Relaxed crystal structures

Rh6Sn5B2 (P-62m), relaxed in PBE:
{"group": "P-62m", "cell": {"a": 6.666, "c": 5.614}, "sites": [["Rh", "6i", 0.2506, 0, 0.2471], ["Sn", "2c", "1/3", "2/3", 0], ["Sn", "3g", 0.5957, 0, 0.5], ["B", "1a", 0, 0, 0], ["B", "1b", 0, 0, 0.5]]}

Ti2SnB2 (P-6m2), relaxed in PBE:
{"group": "P-6m2", "cell": {"a": 3.109, "c": 7.727}, "sites": [["Ti", "2h", "1/3", "2/3", 0.1978], ["B", "1a", 0, 0, 0], ["B", "1e", "2/3", "1/3", 0], ["Sn", "1b", 0, 0, 0.5]]}

Nb2SnB2 (P-6m2), relaxed in PBE:
{"group": "P-6m2", "cell": {"a": 3.209, "c": 7.682}, "sites": [["Nb", "2h", "1/3", "2/3", 0.1979], ["B", "1a", 0, 0, 0], ["B", "1e", "2/3", "1/3", 0], ["Sn", "1b", 0, 0, 0.5]]}

Rh3SnB (P4/mbm), relaxed in PBE:
{"group": "P4/mbm", "cell": {"a": 5.768, "c": 4.27}, "sites": [["B", "2a", 0, 0, 0], ["Rh", "2b", 0, 0, 0.5], ["Rh", "4g", 0.1938, 0.6938, 0], ["Sn", "2c", 0, 0.5, 0.5]]}

Ti3Sn2B4 (P-6m2), relaxed in PBE:
{"group": "P-6m2", "cell": {"a": 3.102, "c": 13.912}, "sites": [["Ti", "1c", "1/3", "2/3", 0], ["Ti", "2h", "1/3", "2/3", 0.2249], ["B", "2g", 0, 0, 0.1152], ["B", "2i", "2/3", "1/3", 0.1159], ["Sn", "2g", 0, 0, 0.3918]]}

Ti3TaSn2B4 (P-6m2), relaxed in PBE:
{"group": "P-6m2", "cell": {"a": 6.269, "c": 7.703}, "sites": [["Ta", "2g", 0, 0, 0.1987], ["Ti", "6n", 0.4996, 0.5004, 0.1966], ["B", "1c", "1/3", "2/3", 0], ["B", "1e", "2/3", "1/3", 0], ["B", "3j", 0.1683, 0.8317, 0], ["B", "3j", 0.8321, 0.1679, 0], ["Sn", "1d", "1/3", "2/3", 0.5], ["Sn", "3k", 0.8314, 0.1686, 0.5]]}

Ti3NbSn2B4 (P-6m2), relaxed in PBE:
{"group": "P-6m2", "cell": {"a": 6.275, "c": 7.712}, "sites": [["Nb", "2g", 0, 0, 0.199], ["Ti", "6n", 0.4997, 0.5003, 0.1962], ["B", "1c", "1/3", "2/3", 0], ["B", "1e", "2/3", "1/3", 0], ["B", "3j", 0.1685, 0.8315, 0], ["B", "3j", 0.8321, 0.1679, 0], ["Sn", "1d", "1/3", "2/3", 0.5], ["Sn", "3k", 0.8313, 0.1687, 0.5]]}

Ti3MoSn2B4 (P-6m2), relaxed in PBE:
{"group": "P-6m2", "cell": {"a": 6.266, "c": 7.594}, "sites": [["Mo", "2g", 0, 0, 0.1918], ["Ti", "6n", 0.4999, 0.5001, 0.1968], ["B", "1c", "1/3", "2/3", 0], ["B", "1e", "2/3", "1/3", 0], ["B", "3j", 0.1683, 0.8317, 0], ["B", "3j", 0.8321, 0.1679, 0], ["Sn", "1d", "1/3", "2/3", 0.5], ["Sn", "3k", 0.8348, 0.1652, 0.5]]}
